Relaxed structures from a DFT study of the aqueous equilibrium CH4O3S ⇌ CH3O3S⁻ + H⁺; ligand, in any protonation state: methanesulfonate

They can include metastable forms and fragments. Learned potentials proposed many of the starting structures.

A dissolved species (1 C, 4 H, 3 O and 1 S atoms, singlet), relaxed in B3LYP-D4 in a continuum of water:
9
pbc="F F F"
O 0.482 0.938 -1.527
S 0.672 0.247 -0.278
C -0.826 0.273 0.648
O 0.906 -1.303 -0.581
O 1.779 0.616 0.562
H -0.688 -0.34 1.548
H -1.632 -0.12 0.013
H -1.017 1.322 0.913
H 0.325 -1.634 -1.297

A dissolved species (1 C, 3 H, 3 O and 1 S atoms, charge -1, singlet), relaxed in B3LYP-D4 in a continuum of water:
8
pbc="F F F"
O -1.428 1.201 0.39
S -0.854 -0.117 0.076
C 0.902 0.124 -0.08
O -1.044 -1.086 1.167
O -1.318 -0.636 -1.221
H 1.286 0.522 0.869
H 1.086 0.836 -0.896
H 1.369 -0.844 -0.305

A dissolved species with 12 outer waters (1 C, 27 H, 15 O and 1 S atoms, charge -1, singlet), relaxed in B3LYP-D4 in a continuum of water:
44
pbc="F F F"
O 1.497 1.084 -1.208
S 1.945 -0.05 -0.372
C 3.386 -0.714 -1.157
O 2.337 0.379 0.973
O 0.94 -1.127 -0.354
H 4.154 0.07 -1.187
H 3.113 -1.028 -2.173
H 3.733 -1.573 -0.567
O -2.309 3.153 -2.279
H -1.606 3.138 -1.583
H -1.956 3.716 -2.984
O -2.246 -3.551 -0.398
H -2.18 -2.573 -0.545
H -2.374 -3.932 -1.28
O -0.693 1.343 3.399
H -0.041 0.6 3.421
H -0.174 2.111 3.068
O 0.384 -3.73 0.506
H 0.715 -2.861 0.198
H -0.544 -3.759 0.172
O -2.176 0.452 -2.97
H -2.29 1.408 -2.754
H -1.254 0.401 -3.314
O 0.213 -3.191 3.167
H 0.773 -3.827 3.638
H 0.277 -3.45 2.21
O -1.809 -0.864 -0.6
H -0.829 -0.906 -0.534
H -1.983 -0.405 -1.463
O 1.233 -0.626 3.359
H 1.634 -0.392 2.496
H 0.89 -1.547 3.259
O 0.498 0.352 -3.708
H 0.758 1.017 -4.364
H 0.893 0.66 -2.863
O -2.252 1.265 1.124
H -1.734 1.161 1.959
H -2.129 0.433 0.61
O -0.493 2.829 -0.228
H 0.181 2.21 -0.584
H -1.143 2.249 0.255
O 0.692 3.491 2.207
H 0.338 3.332 1.299
H 1.63 3.254 2.15

A dissolved species with 12 outer waters (1 C, 27 H, 15 O and 1 S atoms, charge -1, singlet), relaxed in B3LYP-D4 in a continuum of water:
44
pbc="F F F"
O 1.124 0.322 0.476
S 1.165 -1.146 0.635
C 2.849 -1.568 0.964
O 0.37 -1.595 1.791
O 0.772 -1.845 -0.597
H 3.157 -1.058 1.885
H 3.459 -1.235 0.114
H 2.913 -2.658 1.084
O 1.126 -1.624 -3.41
H 1.068 -0.662 -3.63
H 1.092 -1.656 -2.433
O -2.659 0.733 -1.356
H -2.431 -0.226 -1.412
H -2.862 0.87 -0.4
O -1.923 -1.945 -1.4
H -1.879 -2.234 -2.342
H -0.982 -1.907 -1.125
O 0.901 1.071 -3.948
H 0.225 1.234 -4.622
H 0.493 1.376 -3.094
O -2.459 -1.828 1.423
H -1.499 -1.792 1.609
H -2.498 -2 0.462
O -0.524 1.876 2.186
H -0.43 1.294 2.979
H 0.006 1.4 1.512
O -0.148 1.807 -1.562
H 0.339 1.291 -0.889
H -1.073 1.453 -1.509
O -3.049 0.909 1.398
H -2.89 -0.059 1.489
H -2.201 1.317 1.688
O 1.281 3.926 2.571
H 1.458 4.006 3.52
H 0.572 3.24 2.5
O -0.182 -0.098 4.085
H 0.605 -0.007 4.644
H 0.094 -0.691 3.352
O -1.351 -2.63 -4.024
H -0.438 -2.264 -3.882
H -1.761 -2.035 -4.67
O 3.12 2.233 1.243
H 2.497 1.534 0.966
H 2.552 2.871 1.728

A dissolved species with 12 outer waters (1 C, 27 H, 15 O and 1 S atoms, charge -1, singlet), relaxed in B3LYP-D4 in a continuum of water:
44
pbc="F F F"
O 1.29 1.652 -0.541
S 2.163 0.506 -0.826
C 3.585 1.137 -1.671
O 2.65 -0.139 0.408
O 1.534 -0.471 -1.735
H 4.079 1.867 -1.016
H 3.248 1.616 -2.6
H 4.257 0.296 -1.89
O -0.256 -0.223 -3.902
H 0.403 -0.21 -3.177
H -0.721 -1.085 -3.781
O -2.191 -0.957 0.445
H -1.962 -0.056 0.11
H -2.01 -0.928 1.413
O -1.601 -0.851 3.156
H -0.72 -1.281 3.335
H -2.219 -1.22 3.805
O 0.903 -1.781 3.534
H 1.323 -0.891 3.451
H 1.16 -2.229 2.692
O 1.914 0.763 2.995
H 2.128 0.558 2.063
H 1.035 1.212 2.981
O -2.138 1.604 -3.206
H -1.442 0.968 -3.521
H -1.927 2.447 -3.637
O 1.742 -2.754 1.073
H 2.157 -1.899 0.831
H 0.971 -2.801 0.465
O -1.483 -2.662 -3.327
H -2.442 -2.566 -3.223
H -1.125 -2.662 -2.404
O -1.973 3.331 1.383
H -1.878 2.712 0.614
H -2.924 3.364 1.566
O -0.639 1.778 3.273
H -1.094 0.907 3.255
H -1.116 2.337 2.616
O -0.3 -2.407 -0.85
H -0.994 -1.906 -0.344
H 0.314 -1.71 -1.17
O -1.468 1.508 -0.56
H -1.747 1.603 -1.505
H -0.485 1.525 -0.578
